Relaxed structures: Fm-3m TiC(100) on Pm-3m NiAl(110)

6 cells of TiC(100) on 5 of NiAl(110), with [01-3] along [1-1-2]; the film is strained by +4.4% and −1.5% in the plane and −0.5% along its normal. The learned potential PET-MAD placed the film on the substrate, for up to three pairs of terminations. DFT then relaxed up to 6 Å on each side of the interface, with the rest of the substrate held and the rest of the film rigid, and the same atoms of each slab alone.

The interface (30 Al, 36 C, 30 Ni and 36 Ti atoms), relaxed in r2SCAN+rVV10:
132
Lattice="-5.7145 4.0408 0 -2.8572 -8.0815 0 0 0 36" pbc="T T F"
Al -7.144 -4.037 6.51
Al -4.286 -4.037 6.51
Al -1.429 -4.037 6.51
Al -4.286 0.004 6.51
Al -1.429 0.003 6.51
Ni -5.715 -6.059 6.648
Ni -2.857 -6.059 6.648
Ni -5.715 -2.018 6.648
Ni -2.857 -2.018 6.648
Ni -5.715 2.023 6.648
Al -4.287 -6.061 8.57
Ni -5.715 -4.041 8.624
Ni -2.858 -4.041 8.624
Al -7.144 -2.02 8.57
Al -4.287 -2.02 8.57
Al -1.429 -2.02 8.57
Ni -5.715 0 8.624
Ni -2.858 0 8.624
Ni -0.001 0 8.624
Al -4.287 2.02 8.57
Ni -2.857 -6.061 10.593
Al -7.144 -4.041 10.602
Al -4.286 -4.041 10.602
Al -1.429 -4.041 10.602
Ni -5.714 -2.021 10.593
Ni -2.857 -2.021 10.593
Al -4.286 0 10.602
Al -1.429 0 10.602
Ni -5.714 2.02 10.593
Ni -2.857 2.02 10.593
Al -4.286 -6.06 12.606
Ni -2.823 -4.075 12.619
Ni -5.699 -4.03 12.571
Al -7.105 -2.015 12.585
Al -4.258 -2.011 12.646
Al -1.455 -2.028 12.647
Ni -2.89 0.036 12.621
Ni -0.017 -0.009 12.57
Al -4.326 2.017 12.585
Ni -5.714 0 12.663
Ni -2.751 -6.075 14.543
Al -7.146 -4.039 14.53
Ni -2.965 2.039 14.541
Al -4.247 -4.019 14.567
Al -1.464 -0.018 14.572
Ni -5.704 -1.992 14.674
Ni -5.724 1.996 14.681
Al -1.432 -4.038 14.754
Ni -2.857 -2.017 14.777
Al -4.282 0.002 14.755
Al -4.287 -6.059 16.262
Ni -2.848 -8.021 16.424
Ni -5.721 -4.09 16.408
Al -7.211 -2.063 16.692
Al -1.347 -2.07 16.723
Al -4.37 -1.969 16.721
Al -4.212 2.072 16.699
Ni -3.13 -4.032 16.893
Ni -5.714 0.001 16.904
Ni -2.589 -0.007 16.895
C -6.461 -5.403 18.698
C -7.84 -2.686 18.685
C -5.015 -1.332 18.654
C -6.429 1.329 18.659
C -3.538 -4.042 18.808
C -2.19 -0.003 18.811
Ti -4.293 -6.064 18.886
Ti -5.733 -3.36 18.888
Ti -5.711 3.354 18.893
Ti -2.863 -2.022 18.976
Ti -7.172 -0.658 18.973
Ti -4.269 0.655 18.975
C -4.292 -6.063 20.942
C -5.729 -3.372 20.943
C -5.714 3.369 20.946
Ti -6.438 -5.387 21.003
Ti -3.596 -4.043 20.99
Ti -7.862 -2.698 21.003
C -2.864 -2.023 20.987
Ti -5.016 -1.351 21.027
C -7.143 -0.675 20.985
Ti -2.133 -0.001 20.991
C -4.3 0.67 20.986
Ti -6.427 1.347 21.028
Ti -4.293 -6.063 23.128
C -6.435 -5.39 23.102
C -3.581 -4.045 23.114
Ti -5.72 -3.372 23.134
C -7.865 -2.695 23.101
Ti -2.864 -2.023 23.133
C -5.009 -1.35 23.105
Ti -7.157 -0.677 23.138
C -2.148 0.001 23.114
Ti -4.285 0.673 23.138
C -6.435 1.347 23.106
Ti -5.722 3.367 23.135
C -4.291 -6.065 25.273
Ti -6.438 -5.388 25.265
Ti -3.581 -4.041 25.265
C -5.719 -3.371 25.273
Ti -7.866 -2.694 25.265
C -2.862 -2.024 25.273
Ti -5.009 -1.347 25.265
C -7.148 -0.677 25.273
Ti -2.152 0 25.265
C -4.291 0.67 25.273
Ti -6.438 1.347 25.265
C -5.719 3.364 25.273
Ti -4.293 -6.063 27.4
C -6.437 -5.39 27.414
C -3.58 -4.043 27.414
Ti -5.722 -3.369 27.4
C -7.865 -2.696 27.414
Ti -2.864 -2.022 27.4
C -5.008 -1.349 27.414
Ti -7.15 -0.675 27.4
C -2.151 -0.002 27.414
Ti -4.293 0.672 27.4
C -6.437 1.344 27.414
Ti -5.722 3.365 27.4
Ti -6.436 -5.39 29.476
Ti -3.579 -4.043 29.476
Ti -7.864 -2.696 29.476
Ti -5.007 -1.349 29.476
Ti -2.15 -0.003 29.476
Ti -6.436 1.344 29.476
C -4.293 -6.063 29.572
C -5.722 -3.369 29.572
C -2.865 -2.022 29.572
C -7.151 -0.675 29.572
C -4.293 0.671 29.572
C -5.722 3.365 29.572

The strained slab of Fm-3m TiC(100) alone (36 C and 36 Ti atoms), relaxed in r2SCAN+rVV10:
72
Lattice="-5.7145 4.0408 0 -2.8572 -8.0815 0 0 0 24" pbc="T T F"
C -6.436 -5.39 6.62
C -3.579 -4.043 6.62
C -7.864 -2.696 6.62
C -5.007 -1.349 6.62
C -2.15 -0.002 6.62
C -6.436 1.345 6.62
Ti -4.292 -6.064 6.712
Ti -5.72 -3.37 6.712
Ti -2.863 -2.023 6.712
Ti -7.149 -0.676 6.712
Ti -4.292 0.671 6.712
Ti -5.72 3.365 6.712
C -4.292 -6.064 8.769
Ti -6.435 -5.39 8.795
Ti -3.578 -4.043 8.795
C -5.721 -3.37 8.769
Ti -7.864 -2.696 8.795
C -2.863 -2.023 8.769
Ti -5.007 -1.349 8.795
C -7.149 -0.676 8.769
Ti -2.149 -0.002 8.795
C -4.292 0.671 8.769
Ti -6.435 1.345 8.795
C -5.72 3.365 8.769
Ti -4.292 -6.064 10.93
C -6.435 -5.39 10.917
C -3.578 -4.044 10.917
Ti -5.72 -3.37 10.93
C -7.864 -2.697 10.917
Ti -2.863 -2.023 10.93
C -5.006 -1.35 10.917
Ti -7.149 -0.676 10.93
C -2.149 -0.003 10.917
Ti -4.292 0.671 10.93
C -6.435 1.344 10.917
Ti -5.72 3.365 10.93
C -4.289 -6.066 13.08
Ti -6.436 -5.389 13.072
Ti -3.579 -4.042 13.072
C -5.718 -3.372 13.08
Ti -7.865 -2.695 13.072
C -2.861 -2.025 13.08
Ti -5.008 -1.348 13.072
C -7.146 -0.678 13.08
Ti -2.151 -0.001 13.072
C -4.289 0.669 13.08
Ti -6.436 1.346 13.072
C -5.718 3.363 13.08
Ti -4.292 -6.064 15.206
C -6.436 -5.391 15.221
C -3.578 -4.044 15.221
Ti -5.72 -3.37 15.206
C -7.864 -2.697 15.221
Ti -2.863 -2.023 15.206
C -5.007 -1.35 15.221
Ti -7.149 -0.676 15.206
C -2.15 -0.003 15.221
Ti -4.292 0.671 15.206
C -6.436 1.343 15.221
Ti -5.72 3.365 15.206
Ti -6.434 -5.391 17.282
Ti -3.577 -4.044 17.282
Ti -7.863 -2.697 17.282
Ti -5.006 -1.35 17.282
Ti -2.149 -0.003 17.282
Ti -6.434 1.343 17.282
C -4.292 -6.064 17.378
C -5.721 -3.37 17.378
C -2.863 -2.023 17.378
C -7.149 -0.676 17.378
C -4.292 0.671 17.378
C -5.721 3.364 17.378
